Relaxed structures: P4/mmm MnPd(001) on Amm2 BaTiO3(100)

1 cell of MnPd(001) on 1 of BaTiO3(100), with [1-10] along [011]; the film is strained by +0.0% and −0.3% in the plane and +0.1% along its normal. The learned potential PET-MAD placed the film on the substrate, for up to three pairs of terminations. DFT then relaxed up to 6 Å on each side of the interface, with the rest of the substrate held and the rest of the film rigid, and the same atoms of each slab alone.

The interface (5 Ba, 8 Mn, 15 O, 8 Pd and 5 Ti atoms), relaxed in r2SCAN+rVV10:
41
Lattice="4.0134 0 0 0.0106 4.0134 0 0 0 46.08" pbc="T T F"
O 2.067 2.065 6.866
Ba 0.015 4.011 6.913
O 2.048 0.068 8.773
O 0.071 2.046 8.773
Ti 1.984 1.973 8.758
Ba 0.006 0.003 10.809
O 2.067 2.062 10.801
O 2.055 0.081 12.771
Ti 1.97 1.965 12.771
O 0.087 2.055 12.771
Ba 0.005 0.005 14.757
O 2.067 2.062 14.757
O 2.055 0.081 16.743
Ti 1.97 1.965 16.743
O 0.087 2.055 16.743
Ba 0.005 0.005 18.728
O 2.067 2.062 18.728
O 2.054 0.069 20.708
Ti 1.986 1.992 20.684
O 0.08 2.052 20.718
Ba 0.024 0.028 22.673
O 2.059 2.049 22.674
Ti 2.042 2.045 24.59
O 2.042 0.037 24.688
O 0.044 2.043 24.733
Mn 2.041 0.035 26.665
Mn 0.037 2.04 26.69
Pd 2.045 2.041 28.438
Pd 0.034 0.034 28.46
Mn 2.041 0.035 30.267
Mn 0.039 2.042 30.267
Pd 0.034 0.035 32.076
Pd 2.046 2.041 32.076
Mn 2.041 0.035 33.878
Mn 0.039 2.041 33.878
Pd 0.034 0.035 35.681
Pd 2.046 2.041 35.681
Mn 2.041 0.035 37.483
Mn 0.039 2.041 37.483
Pd 0.034 0.035 39.285
Pd 2.046 2.041 39.285

The strained slab of P4/mmm MnPd(001) alone (8 Mn and 8 Pd atoms), relaxed in r2SCAN+rVV10:
16
Lattice="4.0134 0 0 0.0106 4.0134 0 0 0 25.92" pbc="T T F"
Mn 2.041 0.035 6.615
Mn 0.039 2.042 6.615
Pd 0.034 0.035 8.41
Pd 2.046 2.042 8.41
Mn 2.041 0.035 10.251
Mn 0.039 2.042 10.251
Pd 0.034 0.035 12.059
Pd 2.046 2.042 12.059
Mn 2.041 0.035 13.861
Mn 0.039 2.042 13.861
Pd 0.034 0.035 15.664
Pd 2.046 2.042 15.664
Mn 2.041 0.035 17.466
Mn 0.039 2.042 17.466
Pd 0.034 0.035 19.268
Pd 2.046 2.042 19.268
